Relaxed structures: I4/mmm SnF4(001) on P-4m2 Si3Ge(110) [diamond structure (100)]

2 cells of SnF4(001) on 1 of Si3Ge(110), with [1-10] along [1-10]; the film is strained by −4.4% and −4.8% in the plane and +0.2% along its normal. The learned potential PET-MAD placed the film on the substrate, for up to three pairs of terminations. DFT then relaxed up to 6 Å on each side of the interface, with the rest of the substrate held and the rest of the film rigid, and the same atoms of each slab alone.

The interface (40 F, 9 Ge, 4 H, 27 Si and 10 Sn atoms), relaxed in r2SCAN+rVV10:
90
Lattice="5.4703 0 0 0 5.496 0 0 0 60.48" pbc="T T F"
H 3.181 0.549 6.989
H 4.9 2.248 6.983
Si 4.038 1.404 7.856
H 0.775 4.768 8.235
H 1.963 3.562 8.369
Ge 5.4 0.074 9.217
Si 2.776 2.713 9.275
Si 1.348 1.402 10.589
Si 4.125 4.102 10.59
Si 0.007 2.755 11.969
Ge 2.729 5.493 11.953
Si 4.098 1.408 13.324
Si 1.374 4.09 13.334
Ge 0 0 14.698
Si 2.735 2.748 14.698
Si 1.368 1.401 16.065
Si 4.103 4.095 16.065
Ge 2.735 0 17.433
Si 0 2.748 17.433
Si 4.103 1.401 18.8
Si 1.368 4.095 18.8
Ge 0 0 20.168
Si 2.735 2.748 20.168
Si 1.368 1.401 21.535
Si 4.103 4.095 21.535
Ge 2.735 0 22.903
Si 0 2.748 22.903
Si 4.103 1.401 24.27
Si 1.368 4.095 24.27
Ge 0 0 25.638
Si 2.735 2.748 25.638
Si 1.367 1.407 27.022
Si 4.096 4.101 27.003
Si 5.451 2.767 28.376
Ge 2.743 5.484 28.391
Si 4.088 1.433 29.769
Si 1.36 4.093 29.772
Ge 0.038 0.069 31.129
Si 2.562 2.597 31.119
Si 3.999 4.059 32.373
F 3.03 5.018 33.262
F 4.866 3.2 33.38
F 0.731 0.633 34.227
F 3.099 1.661 35.182
F 1.324 3.732 35.313
Sn 2.106 0 35.428
F 3.844 4.59 35.733
Sn 4.881 2.623 36.488
F 1.431 0.461 37.174
F 4.148 0.641 38.045
F 1.292 3.26 38.045
F 4.026 3.355 38.154
F 2.726 1.94 39.949
F 5.462 1.946 39.948
F 2.727 4.694 39.948
F 5.461 4.689 39.949
Sn 4.098 0.57 39.953
Sn 1.362 3.318 39.953
F 1.361 0.567 41.852
F 4.094 0.57 41.865
F 1.359 3.318 41.865
F 4.096 3.315 41.852
Sn 1.362 0.57 43.765
F 2.727 1.946 43.761
F 5.461 1.94 43.762
Sn 4.098 3.318 43.765
F 2.726 4.689 43.762
F 5.462 4.694 43.761
F 1.359 0.57 45.677
F 4.096 0.567 45.664
F 1.361 3.315 45.664
F 4.094 3.318 45.677
Sn 4.098 0.57 47.578
F 2.726 1.94 47.575
F 5.462 1.946 47.573
Sn 1.362 3.318 47.578
F 2.727 4.694 47.573
F 5.461 4.689 47.575
F 4.096 0.573 49.48
F 1.361 3.321 49.48
F 1.354 0.562 49.581
F 4.089 3.31 49.581
Sn 1.35 0.553 51.484
F 2.714 1.933 51.511
F 0.015 1.96 51.509
Sn 4.085 3.301 51.484
F 2.75 4.708 51.509
F 5.449 4.681 51.511
F 1.336 0.544 53.37
F 4.071 3.292 53.37

The strained slab of I4/mmm SnF4(001) alone (40 F and 10 Sn atoms), relaxed in r2SCAN+rVV10:
50
Lattice="5.4703 0 0 0 5.496 0 0 0 33.6" pbc="T T F"
F 1.278 0.654 7.123
F 4.021 3.391 7.123
Sn 1.284 0.65 8.997
F 4.989 1.628 8.968
F 2.253 2.42 8.963
Sn 4.019 3.397 8.997
F 0.315 4.375 8.961
F 3.05 5.168 8.956
F 1.286 0.647 10.888
F 4.015 3.403 10.888
F 4.018 0.654 11.225
F 1.281 3.398 11.224
Sn 4.018 0.653 13.114
F 2.646 2.024 13.11
F 5.382 2.03 13.109
Sn 1.282 3.401 13.114
F 2.647 4.778 13.109
F 5.381 4.772 13.11
F 1.281 0.651 15.013
F 4.014 0.654 15.026
F 1.279 3.402 15.026
F 4.016 3.399 15.013
Sn 1.282 0.653 16.926
F 2.647 2.03 16.922
F 5.381 2.024 16.923
Sn 4.018 3.401 16.926
F 2.646 4.772 16.923
F 5.382 4.778 16.922
F 1.279 0.654 18.838
F 4.016 0.651 18.826
F 1.281 3.399 18.826
F 4.014 3.402 18.838
Sn 4.018 0.653 20.739
F 2.646 2.024 20.735
F 5.382 2.03 20.734
Sn 1.282 3.401 20.739
F 2.647 4.778 20.734
F 5.381 4.772 20.735
F 4.016 0.656 22.641
F 1.281 3.404 22.641
F 1.274 0.646 22.742
F 4.009 3.394 22.742
Sn 1.27 0.636 24.645
Sn 4.005 3.384 24.645
F 2.635 2.017 24.672
F 5.405 2.043 24.67
F 2.67 4.792 24.67
F 5.37 4.765 24.672
F 1.256 0.627 26.531
F 3.991 3.375 26.531
